Relaxed structures from a DFT study of the gas-phase abstraction Ga(C2H5)3 + OH → Ga(C2H4)(C2H5)2 + H2O

They can include metastable forms and fragments. Learned potentials proposed many of the starting structures.

The reactants' complex (6 C, 1 Ga, 16 H and 1 O atoms, doublet), relaxed in ωB97X-D3(BJ):
24
pbc="F F F"
Ga 0.311 0.246 -0.826
C 0.85 1.98 -0.056
H 1.155 1.842 0.995
H 1.768 2.285 -0.592
C -0.216 3.073 -0.181
H -0.541 3.198 -1.225
H 0.145 4.052 0.18
H -1.119 2.829 0.404
C 1.28 -1.475 -0.709
H 0.607 -2.302 -0.991
H 2.062 -1.45 -1.491
C 1.92 -1.734 0.659
H 2.602 -0.917 0.948
H 1.161 -1.81 1.457
H 2.505 -2.669 0.683
C -1.43 -0.249 0.931
H -0.759 -0.11 1.787
H -1.978 0.636 0.592
C -1.973 -1.602 0.625
H -2.837 -1.823 1.283
H -2.337 -1.66 -0.413
H -1.229 -2.395 0.79
O -0.904 0.429 -2.169
H -1.04 -0.375 -2.68
